Relaxed structures: Fm-3m LuS(100) on Pmc21 AlGaN2(010) [wurtzite (10-10)]

6 cells of LuS(100) on 5 of AlGaN2(010), with [001] along [001]; the film is strained by −1.9% and −4.7% in the plane and +0.4% along its normal. The learned potential PET-MAD placed the film on the substrate, for up to three pairs of terminations. DFT then relaxed up to 6 Å on each side of the interface, with the rest of the substrate held and the rest of the film rigid, and the same atoms of each slab alone.

The interface (40 Al, 40 Ga, 30 Lu, 80 N and 30 S atoms), relaxed in r2SCAN+rVV10:
220
Lattice="0 5.0877 0 -15.7073 0 0 0 0 48" pbc="T T F"
N -12.566 1.965 7.042
N -9.424 1.965 7.042
N -6.283 1.965 7.042
N -3.141 1.965 7.042
N 0 1.965 7.042
Ga -12.566 0.17 7.256
Ga -9.425 0.17 7.256
Ga -6.283 0.17 7.256
Ga -3.142 0.17 7.256
Ga 0 0.17 7.256
Al -14.135 2.531 7.804
Al -10.994 2.531 7.804
Al -7.853 2.531 7.804
Al -4.711 2.531 7.804
Al -1.57 2.531 7.804
N -14.136 4.422 7.911
N -10.995 4.422 7.911
N -7.853 4.422 7.911
N -4.712 4.422 7.911
N -1.57 4.422 7.911
N -14.137 1.895 9.646
N -10.995 1.895 9.646
N -7.854 1.895 9.646
N -4.713 1.895 9.646
N -1.571 1.895 9.646
Al -14.136 0.012 9.73
Al -10.995 0.012 9.73
Al -7.854 0.012 9.73
Al -4.712 0.012 9.73
Al -1.571 0.012 9.73
Ga -12.566 2.53 10.574
Ga -9.425 2.53 10.574
Ga -6.283 2.53 10.574
Ga -3.142 2.53 10.574
Ga -0.001 2.53 10.574
N -12.566 4.499 10.556
N -9.425 4.499 10.556
N -6.283 4.499 10.556
N -3.142 4.499 10.556
N 0 4.499 10.556
Ga -12.566 0.002 12.413
Ga -9.424 0.002 12.413
Ga -6.283 0.002 12.413
Ga -3.142 0.002 12.413
Ga 0 0.002 12.413
N -12.566 1.963 12.442
N -9.424 1.963 12.442
N -6.283 1.963 12.442
N -3.142 1.963 12.442
N 0 1.963 12.442
Al -14.137 2.544 13.315
Al -10.995 2.544 13.315
Al -7.854 2.544 13.315
Al -4.712 2.544 13.315
Al -1.571 2.544 13.315
N -14.137 4.433 13.352
N -10.995 4.433 13.352
N -7.854 4.433 13.352
N -4.712 4.433 13.352
N -1.571 4.433 13.352
Al -14.137 0 15.117
Al -10.995 0 15.117
Al -7.854 0 15.117
Al -4.712 0 15.117
Al -1.571 0 15.117
N -14.137 1.889 15.08
N -10.995 1.889 15.08
N -7.854 1.889 15.08
N -4.712 1.889 15.08
N -1.571 1.889 15.08
Ga -12.566 2.546 16.018
Ga -9.424 2.546 16.018
Ga -6.283 2.546 16.018
Ga -3.142 2.546 16.018
Ga 0 2.546 16.018
N -12.566 4.507 15.989
N -9.424 4.507 15.989
N -6.283 4.507 15.989
N -3.142 4.507 15.989
N 0 4.507 15.989
Ga -12.566 0.002 17.849
Ga -9.424 0.002 17.849
Ga -6.283 0.002 17.849
Ga -3.142 0.002 17.849
Ga 0 0.002 17.849
N -12.566 1.963 17.878
N -9.424 1.963 17.878
N -6.283 1.963 17.878
N -3.142 1.963 17.878
N 0 1.963 17.878
Al -14.137 2.544 18.75
Al -10.995 2.544 18.75
Al -7.854 2.544 18.75
Al -4.712 2.544 18.75
Al -1.571 2.544 18.75
N -14.137 4.433 18.787
N -10.995 4.433 18.787
N -7.854 4.433 18.787
N -4.712 4.433 18.787
N -1.571 4.433 18.787
N -14.137 1.889 20.515
N -10.995 1.889 20.515
N -7.854 1.889 20.515
N -4.712 1.889 20.515
N -1.571 1.889 20.515
Al -14.137 0 20.552
Al -10.995 0 20.552
Al -7.854 0 20.552
Al -4.712 0 20.552
Al -1.571 0 20.552
N -12.566 4.507 21.424
N -9.424 4.507 21.424
N -6.283 4.507 21.424
N -3.142 4.507 21.424
N 0 4.507 21.424
Ga -12.566 2.546 21.453
Ga -9.424 2.546 21.453
Ga -6.283 2.546 21.453
Ga -3.142 2.546 21.453
Ga 0 2.546 21.453
Ga -9.416 0.001 23.272
Ga -6.317 0.002 23.265
N -3.126 1.946 23.304
N -12.562 1.956 23.31
N -9.435 1.955 23.296
N -6.283 1.959 23.302
N 0.001 1.962 23.331
Ga -15.698 5.08 23.324
Ga -12.582 5.087 23.28
Ga -3.112 5.078 23.268
Al -7.881 2.541 24.142
Al -4.694 2.54 24.137
N -10.996 4.432 24.136
N -4.715 4.418 24.121
Al -14.105 2.535 24.188
Al -1.585 2.534 24.194
Al -10.992 2.553 24.213
N -7.853 4.426 24.239
N -14.137 4.428 24.288
N -1.574 4.427 24.283
Al -4.708 0.001 25.83
Al -10.984 0.024 25.866
N -7.844 1.847 25.896
N -4.693 1.875 25.917
N -14.115 1.861 25.974
N -10.969 1.898 25.958
N -1.593 1.869 25.992
Al -7.901 5.049 26.062
Al -14.021 5.054 26.109
Al -1.672 5.057 26.092
Ga -15.694 2.592 26.629
Ga -6.292 2.605 26.574
N -9.499 4.508 26.833
N -12.419 4.508 26.888
N -6.226 4.48 26.852
N -3.295 4.512 26.878
Ga -9.358 2.459 27.038
N -0.019 4.468 27.006
Ga -12.53 2.486 27.101
Ga -3.142 2.483 27.138
Lu -10.81 4.402 28.58
Lu -4.83 4.554 28.565
Lu -0.127 4.591 29.153
S -5.458 2.013 29.777
S -0.182 2.048 29.821
Lu -8.177 2.022 29.887
S -8.085 4.56 29.922
Lu -13.243 2.032 30.018
S -13.336 4.576 30.018
S -10.722 1.891 30.093
Lu -2.819 2.064 30.082
S -2.644 4.609 30.076
S -8.06 2.002 32.63
Lu -5.446 2.008 32.566
Lu -0.227 2.018 32.633
Lu -8.065 4.545 32.573
S -5.444 4.553 32.634
S -0.204 4.563 32.624
S -13.312 2.007 32.702
Lu -10.68 1.981 32.678
S -2.837 2.023 32.718
S -10.682 4.527 32.681
Lu -13.295 4.551 32.663
Lu -2.824 4.568 32.685
Lu -13.3 1.996 35.377
S -10.682 1.996 35.377
Lu -8.065 1.996 35.377
S -5.447 1.996 35.377
Lu -2.829 1.996 35.377
S -0.211 1.996 35.377
S -13.3 4.54 35.377
Lu -10.682 4.54 35.377
S -8.065 4.54 35.377
Lu -5.447 4.54 35.377
S -2.829 4.54 35.377
Lu -0.211 4.54 35.377
S -13.301 1.996 38.014
S -8.066 1.996 38.014
S -2.83 1.996 38.014
S -10.683 4.539 38.014
S -5.448 4.539 38.014
S -0.212 4.539 38.014
Lu -10.682 1.995 38.095
Lu -5.447 1.995 38.095
Lu -0.211 1.995 38.095
Lu -13.3 4.539 38.095
Lu -8.065 4.539 38.095
Lu -2.829 4.539 38.095
Lu -13.301 1.995 40.584
Lu -8.065 1.995 40.584
Lu -2.829 1.995 40.584
Lu -10.683 4.539 40.584
Lu -5.447 4.539 40.584
Lu -0.211 4.539 40.584
S -10.682 1.995 40.977
S -5.446 1.995 40.977
S -0.211 1.995 40.977
S -13.3 4.539 40.977
S -8.064 4.539 40.977
S -2.829 4.539 40.977

The strained slab of Fm-3m LuS(100) alone (30 Lu and 30 S atoms), relaxed in r2SCAN+rVV10:
60
Lattice="0 5.0877 0 -15.7073 0 0 0 0 25.6" pbc="T T F"
S -10.673 2.002 7.146
S -5.437 2.002 7.146
S -0.201 2.002 7.146
S -13.29 4.546 7.146
S -8.055 4.546 7.146
S -2.819 4.546 7.146
Lu -13.291 2.002 7.604
Lu -8.055 2.002 7.604
Lu -2.819 2.002 7.604
Lu -10.673 4.546 7.604
Lu -5.437 4.546 7.604
Lu -0.201 4.546 7.604
Lu -10.673 2 9.952
Lu -5.437 2 9.952
Lu -0.201 2 9.952
Lu -13.291 4.544 9.952
Lu -8.055 4.544 9.952
Lu -2.819 4.544 9.952
S -13.29 2 10.183
S -8.055 2 10.183
S -2.819 2 10.183
S -10.673 4.544 10.183
S -5.437 4.544 10.183
S -0.202 4.544 10.183
Lu -13.291 1.999 12.801
S -10.673 1.999 12.801
Lu -8.055 1.999 12.801
S -5.437 1.999 12.801
Lu -2.819 1.999 12.801
S -0.201 1.999 12.801
S -13.291 4.543 12.801
Lu -10.673 4.543 12.801
S -8.055 4.543 12.801
Lu -5.437 4.543 12.801
S -2.819 4.543 12.801
Lu -0.201 4.543 12.801
S -13.291 1.998 15.439
S -8.056 1.998 15.439
S -2.82 1.998 15.439
S -10.674 4.542 15.439
S -5.438 4.542 15.439
S -0.202 4.542 15.439
Lu -10.673 1.998 15.519
Lu -5.437 1.998 15.519
Lu -0.201 1.998 15.519
Lu -13.291 4.542 15.519
Lu -8.055 4.542 15.519
Lu -2.819 4.542 15.519
Lu -13.291 1.998 18.008
Lu -8.055 1.998 18.008
Lu -2.819 1.998 18.008
Lu -10.673 4.542 18.008
Lu -5.437 4.542 18.008
Lu -0.202 4.542 18.008
S -10.673 1.998 18.402
S -5.437 1.998 18.402
S -0.201 1.998 18.402
S -13.29 4.542 18.402
S -8.055 4.542 18.402
S -2.819 4.542 18.402
